Relaxed structures: Cmc21 Ge2ON2(110) on Pmc21 ScAlN2(010) [wurtzite (10-10)]

3 cells of Ge2ON2(110) on 5 of ScAlN2(010), with [001] along [001]; the film is strained by +1.3% and −3.4% in the plane and +0.3% along its normal. The learned potential PET-MAD placed the film on the substrate, for up to three pairs of terminations. DFT then relaxed up to 6 Å on each side of the interface, with the rest of the substrate held and the rest of the film rigid, and the same atoms of each slab alone.

The interface (40 Al, 48 Ge, 128 N, 24 O and 40 Sc atoms), relaxed in r2SCAN+rVV10:
280
Lattice="0 4.9339 0 -16.6087 0 0 0 0 56" pbc="T T F"
N -13.293 2.862 7.405
N -9.972 2.862 7.405
N -6.65 2.862 7.405
N -3.328 2.862 7.405
N -0.006 2.862 7.405
Sc -13.293 4.903 7.38
Sc -9.971 4.903 7.38
Sc -6.649 4.903 7.38
Sc -3.328 4.903 7.38
Sc -0.006 4.903 7.38
Al -14.954 2.433 8.242
Al -11.633 2.433 8.242
Al -8.311 2.433 8.242
Al -4.989 2.433 8.242
Al -1.667 2.433 8.242
N -14.954 0.511 8.386
N -11.633 0.511 8.386
N -8.311 0.511 8.386
N -4.989 0.511 8.386
N -1.667 0.511 8.386
N -14.953 2.97 10.056
N -11.631 2.97 10.056
N -8.31 2.97 10.056
N -4.988 2.97 10.056
N -1.666 2.97 10.056
Al -14.953 4.844 10.176
Al -11.631 4.844 10.176
Al -8.309 4.844 10.176
Al -4.988 4.844 10.176
Al -1.666 4.844 10.176
N -13.291 0.309 11.081
N -9.97 0.309 11.081
N -6.648 0.309 11.081
N -3.326 0.309 11.081
N -0.005 0.309 11.081
Sc -13.291 2.473 11.128
Sc -9.969 2.473 11.128
Sc -6.647 2.473 11.128
Sc -3.325 2.473 11.128
Sc -0.004 2.473 11.128
Sc -13.287 0.003 13.197
Sc -9.965 0.003 13.197
Sc -6.644 0.003 13.197
Sc -3.322 0.003 13.197
Sc 0 0.003 13.197
N -13.287 2.775 13.245
N -9.965 2.775 13.245
N -6.644 2.775 13.245
N -3.322 2.775 13.245
N 0 2.775 13.245
Al -14.948 2.375 14.172
Al -11.626 2.375 14.172
Al -8.304 2.375 14.172
Al -4.983 2.375 14.172
Al -1.661 2.375 14.172
N -14.948 0.497 14.291
N -11.626 0.497 14.291
N -8.304 0.497 14.291
N -4.983 0.497 14.291
N -1.661 0.497 14.291
N -14.948 2.964 15.944
N -11.626 2.964 15.944
N -8.304 2.964 15.944
N -4.983 2.964 15.944
N -1.661 2.964 15.944
Al -14.948 4.842 16.062
Al -11.626 4.842 16.062
Al -8.304 4.842 16.062
Al -4.983 4.842 16.062
Al -1.661 4.842 16.062
N -13.287 0.308 16.99
N -9.965 0.308 16.99
N -6.644 0.308 16.99
N -3.322 0.308 16.99
N 0 0.308 16.99
Sc -13.287 2.47 17.038
Sc -9.965 2.47 17.038
Sc -6.644 2.47 17.038
Sc -3.322 2.47 17.038
Sc 0 2.47 17.038
Sc -13.287 0.003 19.113
Sc -9.965 0.003 19.113
Sc -6.644 0.003 19.113
Sc -3.322 0.003 19.113
Sc 0 0.003 19.113
N -13.287 2.775 19.161
N -9.965 2.775 19.161
N -6.644 2.775 19.161
N -3.322 2.775 19.161
N 0 2.775 19.161
Al -14.948 2.375 20.088
Al -11.626 2.375 20.088
Al -8.304 2.375 20.088
Al -4.983 2.375 20.088
Al -1.661 2.375 20.088
N -14.948 0.497 20.207
N -11.626 0.497 20.207
N -8.304 0.497 20.207
N -4.983 0.497 20.207
N -1.661 0.497 20.207
N -14.948 2.964 21.859
N -11.626 2.964 21.859
N -8.304 2.964 21.859
N -4.983 2.964 21.859
N -1.661 2.964 21.859
Al -14.948 4.842 21.978
Al -11.626 4.842 21.978
Al -8.304 4.842 21.978
Al -4.983 4.842 21.978
Al -1.661 4.842 21.978
N -13.287 0.308 22.905
N -9.965 0.308 22.905
N -6.644 0.308 22.905
N -3.322 0.308 22.905
N 0 0.308 22.905
Sc -13.287 2.47 22.953
Sc -9.965 2.47 22.953
Sc -6.644 2.47 22.953
Sc -3.322 2.47 22.953
Sc 0 2.47 22.953
Sc -9.915 0.011 25.043
Sc -6.692 0.007 25.028
N -13.278 2.773 25.048
N -3.312 2.781 25.041
Sc -13.291 4.93 25
Sc -3.295 4.932 24.99
Sc -0.014 4.933 25.014
N -9.926 2.784 25.103
N -6.685 2.783 25.078
N -0.007 2.778 25.083
Al -4.977 2.365 25.926
N -11.589 0.486 26.035
N -4.999 0.487 25.982
Al -14.93 2.366 25.994
Al -11.63 2.369 25.977
Al -1.681 2.382 26.023
N -14.965 0.486 26.058
N -1.656 0.504 26.109
Al -8.295 2.401 26.093
N -8.3 0.519 26.277
N -11.68 2.945 27.745
N -4.951 2.943 27.672
Al -4.857 4.831 27.729
N -14.876 2.944 27.769
N -1.738 2.981 27.808
Al -14.888 4.827 27.829
Al -11.743 4.831 27.786
N -8.268 2.993 27.922
Al -1.754 4.865 27.889
Al -8.265 4.857 28.038
N -13.306 0.415 28.584
N -3.368 0.424 28.665
Sc -16.596 2.492 28.749
N -16.598 0.342 28.769
N -6.402 0.327 28.8
N -10.157 0.347 28.912
Sc -10.061 2.514 28.86
Sc -6.492 2.492 28.886
Sc -13.267 2.362 29.003
Sc -3.397 2.443 28.965
N -5.236 3.139 30.534
Ge -5.667 4.913 30.547
Ge -16.589 4.919 30.603
Ge -10.895 4.914 30.649
N -10.84 3.108 30.712
N -16.325 3.15 30.68
O -1.569 0.594 31.145
O -12.502 0.645 31.158
O -7.191 0.593 31.237
N -15.354 0.747 31.739
N -4.422 0.733 31.71
N -9.929 0.702 32.012
Ge -4.647 2.49 32.138
Ge -15.657 2.485 32.199
Ge -13.761 0.045 32.277
Ge -2.814 0.037 32.271
Ge -10.178 2.477 32.281
Ge -8.325 0.019 32.438
N -13.964 3.187 32.544
N -2.958 3.174 32.517
N -8.486 3.165 32.618
O -5.694 2.904 33.493
O -0.142 2.802 33.556
O -11.216 2.89 33.64
N -13.292 0.726 33.907
N -2.291 0.724 33.885
Ge -12.911 2.493 33.896
Ge -7.356 2.486 33.899
Ge -1.855 2.482 33.85
N -7.675 0.716 33.962
N -13.338 3.18 35.534
N -7.77 3.184 35.529
N -2.231 3.183 35.508
Ge -13.657 0.022 35.554
Ge -8.12 0.022 35.554
Ge -2.584 0.022 35.554
O -15.304 0.465 35.96
O -9.768 0.465 35.96
O -4.232 0.465 35.96
N -12.523 0.714 36.812
N -6.987 0.714 36.812
N -1.451 0.714 36.812
Ge -12.695 2.489 37.102
Ge -7.159 2.489 37.102
Ge -1.622 2.489 37.102
Ge -16.425 0.016 37.239
Ge -10.889 0.016 37.239
Ge -5.352 0.016 37.239
N -16.593 3.179 37.531
N -11.056 3.179 37.531
N -5.52 3.179 37.531
O -13.793 2.926 38.405
O -8.257 2.926 38.405
O -2.721 2.926 38.405
N -15.796 0.714 38.806
N -10.259 0.714 38.806
N -4.723 0.714 38.806
Ge -15.456 2.484 38.787
Ge -9.92 2.484 38.787
Ge -4.383 2.484 38.787
N -15.812 3.18 40.439
N -10.275 3.18 40.439
N -4.739 3.18 40.439
Ge -16.134 0.022 40.458
Ge -10.598 0.022 40.458
Ge -5.061 0.022 40.458
O -12.245 0.465 40.864
O -6.709 0.465 40.864
O -1.173 0.465 40.864
N -15.001 0.714 41.716
N -9.464 0.714 41.716
N -3.928 0.714 41.716
Ge -15.172 2.489 42.007
Ge -9.636 2.489 42.007
Ge -4.1 2.489 42.007
Ge -13.366 0.016 42.143
Ge -7.83 0.016 42.143
Ge -2.293 0.016 42.143
N -13.534 3.179 42.435
N -7.997 3.179 42.435
N -2.461 3.179 42.435
O -16.271 2.926 43.309
O -10.735 2.926 43.309
O -5.198 2.926 43.309
N -12.737 0.714 43.71
N -7.2 0.714 43.71
N -1.664 0.714 43.71
Ge -12.397 2.484 43.692
Ge -6.861 2.484 43.692
Ge -1.325 2.484 43.692
N -12.781 3.18 45.337
N -7.245 3.18 45.337
N -1.709 3.18 45.337
Ge -13.124 0.025 45.355
Ge -7.588 0.025 45.355
Ge -2.052 0.025 45.355
O -14.796 0.435 45.7
O -9.26 0.435 45.7
O -3.724 0.435 45.7
N -11.984 0.715 46.62
N -6.448 0.715 46.62
N -0.912 0.715 46.62
Ge -12.113 2.491 46.883
Ge -6.577 2.491 46.883
Ge -1.041 2.491 46.883
Ge -15.861 0.054 47.089
Ge -10.325 0.054 47.089
Ge -4.788 0.054 47.089
N -16.029 3.198 47.302
N -10.493 3.198 47.302
N -4.957 3.198 47.302
Ge -14.802 2.283 48.211
Ge -9.266 2.283 48.211
Ge -3.73 2.283 48.211
O -13.23 3.007 48.184
O -7.694 3.007 48.184
O -2.157 3.007 48.184
N -15.161 0.658 48.635
N -9.624 0.658 48.635
N -4.088 0.658 48.635

The strained slab of Cmc21 Ge2ON2(110) alone (48 Ge, 48 N and 24 O atoms), relaxed in r2SCAN+rVV10:
120
Lattice="0 4.9339 0 -16.6087 0 0 0 0 32" pbc="T T F"
N -16.479 3.114 6.984
N -10.943 3.113 6.984
N -5.406 3.114 6.983
O -12.853 0.559 7.438
O -7.317 0.559 7.438
O -1.781 0.559 7.438
Ge -11.289 4.747 7.395
Ge -5.753 4.747 7.395
Ge -0.217 4.747 7.395
N -15.586 0.731 8.303
N -10.05 0.731 8.303
N -4.513 0.731 8.303
Ge -15.757 2.518 8.522
Ge -10.22 2.518 8.522
Ge -4.684 2.518 8.522
Ge -13.969 0.023 8.731
Ge -8.433 0.023 8.731
Ge -2.897 0.023 8.731
N -14.095 3.181 8.992
N -8.558 3.181 8.992
N -3.022 3.181 8.992
O -11.278 2.896 9.918
O -5.742 2.896 9.918
O -0.206 2.896 9.918
N -13.3 0.713 10.274
N -7.764 0.713 10.274
N -2.228 0.713 10.274
Ge -12.953 2.492 10.258
Ge -7.417 2.492 10.258
Ge -1.881 2.492 10.258
Ge -13.666 0.02 11.924
Ge -8.13 0.02 11.924
Ge -2.593 0.02 11.924
N -13.34 3.178 11.907
N -7.803 3.178 11.907
N -2.267 3.178 11.907
O -15.314 0.462 12.33
O -9.777 0.462 12.33
O -4.241 0.462 12.33
N -12.533 0.712 13.182
N -6.996 0.712 13.182
N -1.46 0.712 13.182
Ge -12.704 2.487 13.473
Ge -7.168 2.487 13.473
Ge -1.632 2.487 13.473
Ge -16.434 0.013 13.609
Ge -10.898 0.013 13.609
Ge -5.362 0.013 13.609
N -16.602 3.176 13.901
N -11.066 3.176 13.901
N -5.529 3.176 13.901
O -13.803 2.924 14.775
O -8.267 2.924 14.775
O -2.73 2.924 14.775
N -15.805 0.711 15.176
N -10.269 0.711 15.176
N -4.732 0.711 15.176
Ge -15.465 2.481 15.158
Ge -9.929 2.481 15.158
Ge -4.393 2.481 15.158
Ge -16.143 0.02 16.828
Ge -10.607 0.02 16.828
Ge -5.071 0.02 16.828
N -15.821 3.177 16.809
N -10.285 3.177 16.809
N -4.749 3.177 16.809
O -12.255 0.462 17.235
O -6.718 0.462 17.235
O -1.182 0.462 17.235
N -15.01 0.712 18.086
N -9.474 0.712 18.086
N -3.937 0.712 18.086
Ge -15.181 2.487 18.377
Ge -9.645 2.487 18.377
Ge -4.109 2.487 18.377
Ge -13.375 0.013 18.513
Ge -7.839 0.013 18.513
Ge -2.303 0.013 18.513
N -13.543 3.176 18.805
N -8.007 3.176 18.805
N -2.47 3.176 18.805
O -16.28 2.924 19.679
O -10.744 2.924 19.679
O -5.207 2.924 19.679
N -12.746 0.711 20.08
N -7.21 0.711 20.08
N -1.673 0.711 20.08
Ge -12.406 2.481 20.062
Ge -6.87 2.481 20.062
Ge -1.334 2.481 20.062
Ge -13.134 0.023 21.725
Ge -7.598 0.023 21.725
Ge -2.061 0.023 21.725
N -12.79 3.178 21.707
N -7.254 3.178 21.707
N -1.718 3.178 21.707
O -14.806 0.432 22.07
O -9.269 0.432 22.07
O -3.733 0.432 22.07
N -11.994 0.713 22.99
N -6.457 0.713 22.99
N -0.921 0.713 22.99
Ge -12.123 2.489 23.253
Ge -6.586 2.489 23.253
Ge -1.05 2.489 23.253
Ge -15.87 0.051 23.459
Ge -10.334 0.051 23.459
Ge -4.798 0.051 23.459
N -16.038 3.196 23.672
N -10.502 3.196 23.672
N -4.966 3.196 23.672
Ge -14.811 2.28 24.581
Ge -9.275 2.28 24.581
Ge -3.739 2.28 24.581
O -13.239 3.005 24.554
O -7.703 3.005 24.554
O -2.167 3.005 24.554
N -15.17 0.655 25.005
N -9.634 0.655 25.005
N -4.098 0.655 25.005
